Relaxed crystal structures

MnFeSe2I (Pmmm), relaxed in r2SCAN+rVV10:
{"group": "Pmmm", "cell": {"a": 3.743, "b": 4.045, "c": 18.591}, "sites": [["Mn", "2q", 0, 0, 0.2413], ["Fe", "2t", 0.5, 0.5, 0.252], ["Se", "2r", 0, 0.5, 0.168], ["Se", "2s", 0.5, 0, 0.3261], ["I", "1a", 0, 0, 0], ["I", "1c", 0, 0, 0.5]]}

MnFeSe2I (R3m), relaxed in r2SCAN+rVV10:
{"group": "R3m", "cell": {"a": 3.914, "c": 28.998}, "sites": [["I", "3a", 0, 0, 0], ["Mn", "3a", 0, 0, 0.3947], ["Se", "3a", 0, 0, 0.7736], ["Fe", "3a", 0, 0, 0.8539], ["Se", "3a", 0, 0, 0.2165]]}

MnFeSe2I (I-42d), relaxed in r2SCAN+rVV10:
{"group": "I-42d", "cell": {"a": 5.613, "c": 34.57}, "sites": [["Fe", "4a", 0, 0, 0], ["Fe", "4b", 0, 0, 0.5], ["Mn", "8c", 0, 0, 0.1736], ["I", "8d", 0.7262, 0.25, 0.125], ["Se", "16e", 0.2675, 0.2325, 0.0383]]}

MnFe2Se4 (Pban), relaxed in r2SCAN+rVV10:
{"group": "Pban", "origin": 1, "cell": {"a": 5.524, "b": 11.367, "c": 5.468}, "sites": [["Mn", "2a", 0, 0, 0], ["Fe", "4i", 0, 0.2521, 0], ["Se", "8m", 0.2432, 0.1358, 0.2582]]}

MnFeSe2I (C2/m), relaxed in r2SCAN+rVV10:
{"group": "C2/m", "cell": {"a": 19.21, "b": 3.916, "c": 6.939, "beta": 96.12}, "sites": [["Se", "4i", 0.0843, 0, 0.8777], ["Se", "4i", 0.5796, 0, 0.3541], ["Fe", "4i", 0.0394, 0, 0.1858], ["Mn", "4i", 0.6594, 0, 0.0686], ["I", "4i", 0.2539, 0, 0.2503]]}

MnFeSe2I (P21/m), relaxed in r2SCAN+rVV10:
{"group": "P2_1/m", "cell": {"a": 10.585, "b": 3.862, "c": 6.998, "beta": 116.39}, "sites": [["Se", "2e", 0.1633, 0.25, 0.7043], ["Fe", "2e", 0.0851, 0.25, 0.9595], ["Se", "2e", 0.1655, 0.75, 0.1986], ["Mn", "2e", 0.31, 0.75, 0.9368], ["I", "2e", 0.5022, 0.25, 0.2495]]}

MnFeSe2I (C2/m), relaxed in r2SCAN+rVV10:
{"group": "C2/m", "cell": {"a": 19.437, "b": 3.857, "c": 6.796, "beta": 93}, "sites": [["Se", "4i", 0.0755, 0, 0.8482], ["Se", "4i", 0.5825, 0, 0.3616], ["Fe", "4i", 0.0444, 0, 0.1754], ["Mn", "4i", 0.1586, 0, 0.5521], ["I", "4i", 0.2572, 0, 0.2489]]}

MnFeSe2I (C2/m), relaxed in r2SCAN+rVV10:
{"group": "C2/m", "cell": {"a": 19.996, "b": 3.935, "c": 6.753, "beta": 109.27}, "sites": [["Se", "4i", 0.0819, 0, 0.9223], ["Fe", "4i", 0.0447, 0, 0.2257], ["Se", "4i", 0.5807, 0, 0.42], ["Mn", "4i", 0.6554, 0, 0.8277], ["I", "4i", 0.2468, 0, 0.746]]}

MnFeSe2I (I41/amd), relaxed in r2SCAN+rVV10:
{"group": "I4_1/amd", "origin": 2, "cell": {"a": 7.613, "c": 32.547}, "sites": [["Fe", "8c", 0, 0, 0], ["Mn", "16h", 0, 0.0212, 0.3314], ["Fe", "8e", 0, 0.25, 0.2085], ["Se", "16h", 0, -0.0113, 0.2504], ["I", "16h", 0, -0.0053, 0.0834], ["Se", "16h", 0, 0.002, 0.4149]]}

MnFeSe2I (P-1), relaxed in r2SCAN+rVV10:
{"group": "P-1", "cell": {"a": 10.978, "b": 11.195, "c": 18.404, "alpha": 82.92, "beta": 96.76, "gamma": 86.73}, "sites": [["Mn", "1a", 0, 0, 0], ["Mn", "1e", 0.5, 0.5, 0], ["Mn", "2i", 0.3744, 0.8748, -0.0012], ["Mn", "2i", 0.7498, 0.7493, 0.0015], ["Mn", "2i", 0.1251, 0.6259, 0.0002], ["I", "2i", 0.2249, 0.0201, 0.0882], ["I", "2i", 0.6032, 0.8999, 0.0904], ["I", "2i", 0.9749, 0.7704, 0.0908], ["I", "2i", 0.3542, 0.6508, 0.0888], ["I", "2i", 0.7244, 0.5198, 0.09], ["I", "2i", 0.1048, 0.3995, 0.0888], ["I", "2i", 0.4737, 0.2705, 0.0899], ["I", "2i", 0.855, 0.1509, 0.0901], ["Mn", "2i", 0.0926, 0.2824, 0.3505], ["Mn", "2i", 0.5947, 0.2815, 0.351], ["Mn", "2i", 0.3426, 0.7834, 0.3446], ["Mn", "2i", 0.8423, 0.783, 0.3459], ["Fe", "2i", 0.0944, 0.5366, 0.3465], ["Fe", "2i", 0.5946, 0.5359, 0.3468], ["Fe", "2i", 0.091, 1.0297, 0.3466], ["Fe", "2i", 0.5911, 1.0293, 0.3466], ["Fe", "2i", 0.3417, 0.036, 0.3483], ["Fe", "2i", 0.8422, 0.0344, 0.3492], ["Fe", "2i", 0.3446, 0.5291, 0.3485], ["Fe", "2i", 0.8444, 0.5301, 0.3489], ["Se", "2i", 0.2361, 0.3982, 0.4247], ["Se", "2i", 0.7368, 0.3984, 0.4253], ["Se", "2i", -0.018, 0.1338, 0.4251], ["Se", "2i", 0.4821, 0.1339, 0.4249], ["Se", "2i", 0.4773, 0.6275, 0.4277], ["Se", "2i", 0.978, 0.6274, 0.4282], ["Se", "2i", 0.2424, 0.9035, 0.4276], ["Se", "2i", 0.7417, 0.9032, 0.4284], ["Se", "2i", -0.0395, 0.4407, 0.2668], ["Se", "2i", 0.4621, 0.4386, 0.2672], ["Se", "2i", 0.1899, 0.1609, 0.2668], ["Se", "2i", 0.6918, 0.1596, 0.2672], ["Se", "2i", 0.2028, 0.6661, 0.2696], ["Se", "2i", 0.7021, 0.6673, 0.2705], ["Se", "2i", 0.4506, 0.933, 0.2695], ["Se", "2i", 0.9513, 0.9309, 0.2706]]}

MnFeSe2I (P2), relaxed in r2SCAN+rVV10:
{"group": "P2", "cell": {"a": 6.941, "b": 3.919, "c": 19.203, "beta": 95.35}, "sites": [["Mn", "1a", 0, 0, 0], ["Mn", "1b", 0, 0.458, 0.5], ["Mn", "2e", 0.1308, 0.5086, 0.8194], ["Fe", "2e", 0.1159, 0.9984, 0.3788], ["Fe", "2e", 0.2512, 0.973, 0.6998], ["Se", "2e", 0.0585, 0.0049, 0.2552], ["Se", "2e", 0.1915, 0.9656, 0.5764], ["Se", "2e", 0.2837, 0.4918, 0.419], ["Se", "2e", 0.4188, 0.4797, 0.7392], ["I", "2e", 0.1873, 0.5, 0.0915], ["I", "2e", 0.3138, 0.006, 0.9125]]}

MnFeSe2I (P21/c), relaxed in r2SCAN+rVV10:
{"group": "P2_1/c", "cell": {"a": 9.429, "b": 7.921, "c": 6.753, "beta": 88.91}, "sites": [["Se", "4e", 0.1652, 0.8755, 0.9211], ["Se", "4e", 0.1618, 0.3679, 0.916], ["Fe", "4e", 0.0891, 0.128, 0.0854], ["Mn", "4e", 0.307, 0.6097, 0.0804], ["I", "4e", 0.51, 0.3725, 0.246]]}

MnFeSe2I (C2/m), relaxed in r2SCAN+rVV10:
{"group": "C2/m", "cell": {"a": 18.998, "b": 3.866, "c": 10.691, "beta": 138.26}, "sites": [["Se", "4i", 0.1165, 0, 0.0749], ["Fe", "4i", 0.2368, 0, 0.0774], ["Se", "4i", 0.8543, 0, 0.2382], ["Mn", "4i", 0.7288, 0, 0.304], ["I", "4i", 0.3806, 0, 0.6033]]}

MnFeSe2I (P21/m), relaxed in r2SCAN+rVV10:
{"group": "P2_1/m", "cell": {"a": 20.617, "b": 3.803, "c": 6.783, "beta": 110.42}, "sites": [["Fe", "2e", 0.1215, 0.25, 0.893], ["Fe", "2e", 0.0382, 0.75, 0.9582], ["Se", "2e", 0.1673, 0.25, 0.6136], ["Se", "2e", 0.1609, 0.75, 0.1164], ["Se", "2e", -0.0055, 0.25, 0.7285], ["Se", "2e", 0.3069, 0.25, 0.0492], ["Mn", "2e", 0.2402, 0.75, 0.8257], ["Mn", "2e", 0.4038, 0.25, 0.8996], ["I", "2e", 0.3381, 0.75, 0.5855], ["I", "2e", 0.4756, 0.75, 0.2186]]}

MnFeSe2I (C2/m), relaxed in r2SCAN+rVV10:
{"group": "C2/m", "cell": {"a": 12.335, "b": 5.765, "c": 7.503, "beta": 110}, "sites": [["Fe", "4g", 0, 0.254, 0], ["Se", "4i", 0.0023, 0, 0.7461], ["Se", "4i", 0.66, 0, 0.0723], ["Mn", "4i", 0.8293, 0, 0.4019], ["I", "4i", 0.3302, 0, 0.4081]]}

MnFeSe2I (P-1), relaxed in r2SCAN+rVV10:
{"group": "P-1", "cell": {"a": 3.85, "b": 6.696, "c": 38.308, "alpha": 86.92, "beta": 88.39, "gamma": 89.34}, "sites": [["Mn", "2i", 0.1728, 0.3391, 0.2567], ["Mn", "2i", 0.23, 0.72, 0.0926], ["Mn", "2i", 0.2705, 0.7792, 0.9074], ["Mn", "2i", 0.3211, 0.1476, 0.7431], ["Fe", "2i", 0.2345, 0.6086, 0.3953], ["Fe", "2i", 0.2458, 0.922, 0.4793], ["Fe", "2i", 0.2595, 0.2276, 0.5633], ["Fe", "2i", 0.2806, 0.5436, 0.6459], ["Se", "2i", 0.1694, 0.0003, 0.2909], ["Se", "2i", 0.1867, 0.6904, 0.2241], ["Se", "2i", 0.2098, 0.2796, 0.3747], ["Se", "2i", 0.239, 0.5871, 0.4588], ["Se", "2i", 0.2525, 0.8923, 0.5426], ["Se", "2i", 0.2638, 0.2022, 0.6264], ["Se", "2i", 0.3235, 0.4971, 0.7084], ["Se", "2i", 0.3259, 0.8137, 0.7773], ["I", "2i", 0.2207, 0.0385, 0.1383], ["I", "2i", 0.2398, 0.4019, 0.0466], ["I", "2i", 0.2604, 0.0984, 0.9533], ["I", "2i", 0.2779, 0.4614, 0.8614]]}
